Relaxed structures from a DFT study of these cases:
- F in place of one Sc atom in the top plane of the Sc-terminated ScSi(010) surface; axes c < a < b
- F in place of one Sc atom 2.6 Å below the Sc-terminated ScSi(010) surface; axes c < a < b
- F in place of one Sc atom 4.8 Å below the Sc-terminated ScSi(010) surface; axes c < a < b

They can include metastable forms, forms that only their symmetry keeps from distorting, and reference structures, such as a clean host or a free molecule. Many lattices were held, and may come from another functional. Learned potentials proposed many of the starting structures, and made any amorphous part.

A slab (1 F, 23 Sc and 24 Si atoms), relaxed in rev-vdW-DF2 with the first 16 atoms held:
48
Lattice="7.9506 0 0 -3.9753 7.3165 0 0 0 26.1" pbc="T T F"
Sc 1.988 2.744 5.5
Sc 5.963 2.744 5.5
Sc -1.988 6.402 5.5
Sc 1.988 6.402 5.5
Si 0 0.915 6.062
Si 3.975 0.915 6.062
Si 0 4.573 6.062
Si 3.975 4.573 6.062
Si 0 2.744 7.682
Si 3.975 2.744 7.682
Si 0 6.402 7.682
Si 3.975 6.402 7.682
Sc 1.988 0.915 8.244
Sc 5.963 0.915 8.244
Sc -1.988 4.573 8.244
Sc 1.988 4.573 8.244
Sc -0.002 2.744 10.433
Sc 3.972 2.742 10.43
Sc -0.003 6.403 10.43
Sc 3.973 6.4 10.433
Si 1.984 0.914 11.005
Si 5.96 0.914 10.992
Si -1.989 4.578 10.997
Si 1.987 4.567 10.997
Si 1.982 2.741 12.619
Si 5.959 2.75 12.596
Si -1.993 6.403 12.619
Si 1.984 6.395 12.596
Sc -0.015 0.914 13.193
Sc 3.975 0.914 13.188
Sc -0.003 4.575 13.174
Sc 3.973 4.569 13.173
Sc 5.964 2.81 15.332
Sc 1.989 6.337 15.332
Sc 1.993 2.719 15.394
Sc -1.983 6.429 15.394
Si 4.144 0.915 15.9
Si -0.015 4.577 15.944
Si 3.961 4.571 15.943
Si -0.222 0.915 15.988
F 1.579 0.915 16.526
Si 3.923 2.732 17.533
Si -0.053 6.416 17.534
Si -0.132 2.824 17.63
Si 3.843 6.323 17.63
Sc 5.933 0.916 18.034
Sc 1.908 4.54 18.023
Sc -2.068 4.607 18.023

A slab (1 F, 23 Sc and 24 Si atoms), relaxed in rev-vdW-DF2 with the first 16 atoms held:
48
Lattice="7.9506 0 0 -3.9753 7.3165 0 0 0 26.1" pbc="T T F"
Sc 1.988 2.744 5.5
Sc 5.963 2.744 5.5
Sc -1.988 6.402 5.5
Sc 1.988 6.402 5.5
Si 0 0.915 6.062
Si 3.975 0.915 6.062
Si 0 4.573 6.062
Si 3.975 4.573 6.062
Si 0 2.744 7.682
Si 3.975 2.744 7.682
Si 0 6.402 7.682
Si 3.975 6.402 7.682
Sc 1.988 0.915 8.244
Sc 5.963 0.915 8.244
Sc -1.988 4.573 8.244
Sc 1.988 4.573 8.244
Sc -0.002 2.742 10.434
Sc 3.974 2.742 10.434
Sc -0.001 6.403 10.434
Sc 3.973 6.403 10.435
Si 1.986 0.914 11.001
Si 5.961 0.914 10.995
Si -1.99 4.572 10.996
Si 1.985 4.573 10.996
Si 1.985 2.742 12.613
Si 5.96 2.742 12.606
Si -1.99 6.403 12.613
Si 1.985 6.403 12.606
Sc -0.003 0.914 13.202
Sc 3.973 0.915 13.202
Sc -0.003 4.573 13.17
Sc 3.973 4.573 13.17
Sc 1.984 2.722 15.383
Sc 5.959 2.723 15.355
Sc -1.991 6.425 15.383
Sc 1.984 6.424 15.355
Si -0.004 4.574 15.912
Si 3.972 4.574 15.912
Si 0.005 0.915 15.977
Si 3.963 0.915 15.978
Si 0.058 2.766 17.526
Si 3.91 2.765 17.526
Si -0.065 6.381 17.527
Si 4.033 6.382 17.527
Sc -1.991 4.518 18.023
Sc 1.984 4.629 18.023
Sc 5.959 0.916 18.242
F 5.957 0.922 20.115

A slab (1 F, 23 Sc and 24 Si atoms), relaxed in rev-vdW-DF2 with the first 16 atoms held:
48
Lattice="7.9506 0 0 -3.9753 7.3165 0 0 0 26.1" pbc="T T F"
Sc 1.988 2.744 5.5
Sc 5.963 2.744 5.5
Sc -1.988 6.402 5.5
Sc 1.988 6.402 5.5
Si 0 0.915 6.062
Si 3.975 0.915 6.062
Si 0 4.573 6.062
Si 3.975 4.573 6.062
Si 0 2.744 7.682
Si 3.975 2.744 7.682
Si 0 6.402 7.682
Si 3.975 6.402 7.682
Sc 1.988 0.915 8.244
Sc 5.963 0.915 8.244
Sc -1.988 4.573 8.244
Sc 1.988 4.573 8.244
Sc -0.008 2.743 10.4
Sc 3.976 2.743 10.441
Sc -0.001 6.415 10.453
Sc 3.975 6.388 10.453
Si 1.974 0.898 10.993
Si 5.974 0.896 10.993
Si -1.977 4.59 10.993
Si 1.973 4.588 10.993
Si 1.909 2.743 12.512
Si 6.043 2.743 12.525
Si -1.989 6.408 12.662
Si 1.986 6.395 12.662
Sc 0.002 0.928 13.229
Sc 3.958 0.993 13.236
Sc 3.959 4.493 13.237
Sc 0.002 4.558 13.229
F 3.957 2.743 14.535
Sc 5.957 2.743 15.382
Sc -1.975 6.356 15.439
Sc 2 6.446 15.439
Si 0.066 0.952 15.996
Si 0.066 4.533 15.996
Si 3.959 0.802 16.156
Si 3.96 4.684 16.156
Si 0.012 2.743 17.645
Si 3.982 2.743 17.676
Si 0.013 6.348 17.738
Si 3.989 6.454 17.74
Sc 2 0.956 18.021
Sc 2 4.53 18.021
Sc 5.973 0.94 18.091
Sc -1.978 4.545 18.091

A slab (1 F, 23 Sc and 24 Si atoms), relaxed in rev-vdW-DF2 with the first 16 atoms held:
48
Lattice="7.9506 0 0 -3.9753 7.3165 0 0 0 26.1" pbc="T T F"
Sc 1.988 2.744 5.5
Sc 5.963 2.744 5.5
Sc -1.988 6.402 5.5
Sc 1.988 6.402 5.5
Si 0 0.915 6.062
Si 3.975 0.915 6.062
Si 0 4.573 6.062
Si 3.975 4.573 6.062
Si 0 2.744 7.682
Si 3.975 2.744 7.682
Si 0 6.402 7.682
Si 3.975 6.402 7.682
Sc 1.988 0.915 8.244
Sc 5.963 0.915 8.244
Sc -1.988 4.573 8.244
Sc 1.988 4.573 8.244
Sc 0.006 2.76 10.435
Sc 3.965 2.76 10.435
Sc -0.001 6.395 10.435
Sc 3.972 6.395 10.436
Si 1.985 0.88 10.957
Si 5.961 0.967 10.981
Si -1.99 4.571 11.024
Si 1.985 4.573 11.002
Si 1.985 2.639 12.505
Si 1.985 6.513 12.502
Si -1.989 6.404 12.642
Si 5.961 2.753 12.664
Sc 0.002 0.914 13.219
Sc 3.969 0.914 13.218
Sc 0.021 4.574 13.284
Sc 3.949 4.574 13.284
F 1.985 4.559 14.221
Sc 5.96 2.783 15.428
Sc -1.991 6.395 15.428
Sc 1.984 6.383 15.421
Si 0.036 0.982 15.993
Si 3.933 0.982 15.991
Si -0.049 4.588 16.136
Si 4.018 4.59 16.136
Si -0.026 2.762 17.707
Si 3.994 2.762 17.703
Si -0.018 6.457 17.683
Si 3.986 6.457 17.684
Sc 1.985 1 17.993
Sc 1.984 4.574 18.019
Sc 5.959 0.928 18.086
Sc -1.991 4.614 18.187

A slab (1 F, 23 Sc and 24 Si atoms), relaxed in rev-vdW-DF2 with the first 16 atoms held:
48
Lattice="7.9506 0 0 -3.9753 7.3165 0 0 0 26.1" pbc="T T F"
Sc 1.988 2.744 5.5
Sc 5.963 2.744 5.5
Sc -1.988 6.402 5.5
Sc 1.988 6.402 5.5
Si 0 0.915 6.062
Si 3.975 0.915 6.062
Si 0 4.573 6.062
Si 3.975 4.573 6.062
Si 0 2.744 7.682
Si 3.975 2.744 7.682
Si 0 6.402 7.682
Si 3.975 6.402 7.682
Sc 1.988 0.915 8.244
Sc 5.963 0.915 8.244
Sc -1.988 4.573 8.244
Sc 1.988 4.573 8.244
Sc 0.006 2.767 10.444
Sc 3.963 2.771 10.428
Sc 0.006 6.377 10.443
Sc 3.963 6.373 10.428
Si 1.986 0.859 10.978
Si 5.961 0.969 10.977
Si -1.984 4.572 11
Si 1.972 4.572 10.998
Si 1.938 2.65 12.482
Si 1.937 6.494 12.481
Si 6.037 2.788 12.617
Si -1.914 6.356 12.617
Sc -0.002 0.856 13.182
Sc 3.973 0.971 13.181
Sc 3.96 4.572 13.232
F 1.982 4.571 14.13
Sc 1.955 2.811 15.379
Sc 5.954 2.754 15.404
Sc 1.954 6.331 15.378
Sc -1.996 6.387 15.404
Si -0.017 0.919 15.941
Si 3.958 0.906 15.941
Si -0.091 4.569 16.12
Si 4.045 4.571 16.108
Si -0.028 2.722 17.686
Si 3.979 2.721 17.694
Si -0.028 6.418 17.684
Si 3.979 6.42 17.694
Sc 1.976 0.935 18.03
Sc 5.951 0.889 18.03
Sc 1.98 4.571 18.053
Sc -2.009 4.571 18.155

A slab (1 F, 23 Sc and 24 Si atoms), relaxed in rev-vdW-DF2 with the first 16 atoms held:
48
Lattice="7.9506 0 0 -3.9753 7.3165 0 0 0 26.1" pbc="T T F"
Sc 1.988 2.744 5.5
Sc 5.963 2.744 5.5
Sc -1.988 6.402 5.5
Sc 1.988 6.402 5.5
Si 0 0.915 6.062
Si 3.975 0.915 6.062
Si 0 4.573 6.062
Si 3.975 4.573 6.062
Si 0 2.744 7.682
Si 3.975 2.744 7.682
Si 0 6.402 7.682
Si 3.975 6.402 7.682
Sc 1.988 0.915 8.244
Sc 5.963 0.915 8.244
Sc -1.988 4.573 8.244
Sc 1.988 4.573 8.244
Sc 3.973 2.743 10.433
Sc 3.972 6.4 10.395
Sc -0.003 2.773 10.454
Sc -0.003 6.389 10.456
Si 1.975 0.938 11
Si 5.969 0.939 11
Si -1.998 4.558 10.986
Si 1.993 4.557 10.985
Si -2.031 6.39 12.503
Si 2.023 6.389 12.504
Si 1.929 2.775 12.618
Si 6.014 2.775 12.619
Sc -0.004 0.881 13.193
Sc 3.971 0.876 13.201
Sc 3.972 4.573 13.181
F -0.005 6.37 14.471
Sc -1.989 6.395 15.342
Sc 1.978 6.395 15.342
Sc 1.978 2.716 15.403
Sc 5.961 2.716 15.404
Si 3.969 4.557 15.931
Si -0.006 0.916 15.957
Si 3.969 1.023 16.125
Si -0.006 4.427 16.141
Si 3.97 6.387 17.615
Si 3.969 2.781 17.708
Si -0.006 6.392 17.695
Si -0.006 2.683 17.775
Sc 1.971 0.886 18.049
Sc 5.968 0.886 18.049
Sc -2.005 4.578 18.039
Sc 1.993 4.578 18.039
